Relaxed structures from a DFT study of a free-standing (100) film of 6 cation layers cut from non-polar orthorhombic (Pbcn) Hf0.5Zr0.5O2; indexed on a 4.9 × 5.7 × 5.2 Å cell, Hf and Zr in alternate planes, at -1.5% biaxial strain, bare

They can include metastable forms, forms that only their symmetry keeps from distorting, and reference structures, such as a clean host or a free molecule. Many lattices were held, and may come from another functional. Learned potentials proposed many of the starting structures, and made any amorphous part.

A bulk crystal (Hf0.5Zr0.5O2), relaxed in r2SCAN+rVV10 with the lattice of the film's plane held:
{"group": "Pnc2", "cell": {"a": 5.131, "b": 5.017, "c": 5.609}, "sites": [["Hf", "2a", 0, 0, 0.1918], ["O", "4c", 0.1812, 0.2306, 0.9069], ["O", "4c", 0.3169, 0.7256, 0.596], ["Zr", "2b", 0.5, 0, 0.8024]]}

A film (6 Hf, 24 O and 6 Zr atoms), relaxed in r2SCAN+rVV10:
36
Lattice="5.1307 0 0 0 5.609 0 0 0 28.7" pbc="T T F"
O 2.594 0.208 6.979
O 2.115 2.972 7.093
Zr 3.223 1.702 8.086
Hf 1.554 4.594 8.109
O 4.837 5.01 8.862
O 4.822 2.333 9.394
O 2.245 0.53 9.461
O 2.346 3.347 9.551
Zr 4.007 4.127 10.515
Hf 1.216 1.794 10.678
O 0.237 0.409 11.794
O 2.836 2.328 11.826
O 0.286 3.315 11.788
O 2.887 5.081 11.96
Zr 3.828 1.119 13.071
Hf 1.301 4.515 13.1
O 2.154 0.564 14.177
O 4.778 5.053 14.214
O 4.778 2.248 14.486
O 2.154 3.369 14.523
Hf 1.302 1.711 15.6
Zr 3.828 3.924 15.629
O 2.887 2.276 16.74
O 0.287 0.512 16.913
O 0.237 3.215 16.907
O 2.837 5.133 16.874
Hf 1.217 4.599 18.022
Zr 4.009 1.324 18.185
O 2.348 0.544 19.149
O 2.247 3.335 19.239
O 4.824 5.139 19.307
O 4.839 2.207 19.839
Hf 1.556 1.79 20.592
Zr 3.225 4.508 20.615
O 2.116 0.168 21.607
O 2.597 3.013 21.721

A film (6 Hf, 24 O and 6 Zr atoms), relaxed in r2SCAN+rVV10:
36
Lattice="5.1307 0 0 0 5.609 0 0 0 28.5" pbc="T T F"
O 0.249 0.318 7.012
O 2.806 5.192 7.042
Zr 3.853 0.954 8.013
Hf 1.276 4.611 8.127
O 5.083 2.701 8.883
O 2.485 2.962 8.922
O 2.361 0.136 9.445
O 4.944 5.507 9.44
Hf 1.234 1.724 10.276
Zr 3.793 3.919 10.294
O 3.015 2.171 11.323
O 0.47 3.426 11.341
O 0.526 0.678 11.875
O 3.085 4.92 11.902
Zr 3.872 1.109 12.884
Hf 1.287 4.555 12.866
O 2.296 0.472 14.074
O 4.882 5.141 14.085
O 4.834 2.339 14.172
O 2.225 3.284 14.166
Hf 1.299 1.72 15.332
Zr 3.793 3.951 15.361
O 2.91 2.266 16.46
O 0.277 3.292 16.564
O 0.336 0.588 16.732
O 2.893 5.1 16.715
Hf 1.193 4.601 17.79
Zr 3.962 1.291 17.952
O 2.318 0.521 18.936
O 2.205 3.31 19.001
O 4.794 5.108 19.077
O 4.801 2.183 19.593
Hf 1.514 1.769 20.363
Zr 3.187 4.486 20.38
O 2.079 0.146 21.379
O 2.559 2.991 21.488

A film (6 Hf, 24 O and 6 Zr atoms), relaxed in r2SCAN+rVV10:
36
Lattice="5.1307 0 0 0 5.609 0 0 0 28.2" pbc="T T F"
O 4.986 2.086 6.993
O 0.306 4.875 6.997
Zr 4.31 0.493 7.986
Hf 0.967 3.292 8.066
O 2.577 2.042 8.76
O 2.642 4.831 8.774
O 0.102 1.704 9.474
O 0.035 4.503 9.483
Hf 1.598 0.413 10.223
Zr 3.627 3.235 10.231
O 2.931 1.484 11.279
O 2.287 4.301 11.301
O 0.394 0.301 11.915
O 4.84 3.116 11.929
Zr 4.137 1.346 12.975
Hf 1.087 4.16 12.985
O 2.625 0.072 13.833
O 2.562 2.88 13.826
O 0.081 2.564 14.375
O 0.018 5.371 14.368
Hf 1.556 1.283 15.216
Zr 3.636 4.098 15.226
O 2.933 2.327 16.271
O 2.248 5.143 16.286
O 0.355 1.142 16.9
O 4.842 3.959 16.921
Zr 4.147 2.209 17.97
Hf 1.044 5.03 17.977
O 2.608 0.941 18.718
O 2.541 3.74 18.726
O 0.001 0.612 19.427
O 0.066 3.401 19.44
Hf 1.676 2.152 20.134
Zr 3.464 4.95 20.214
O 2.335 0.568 21.203
O 2.789 3.356 21.207
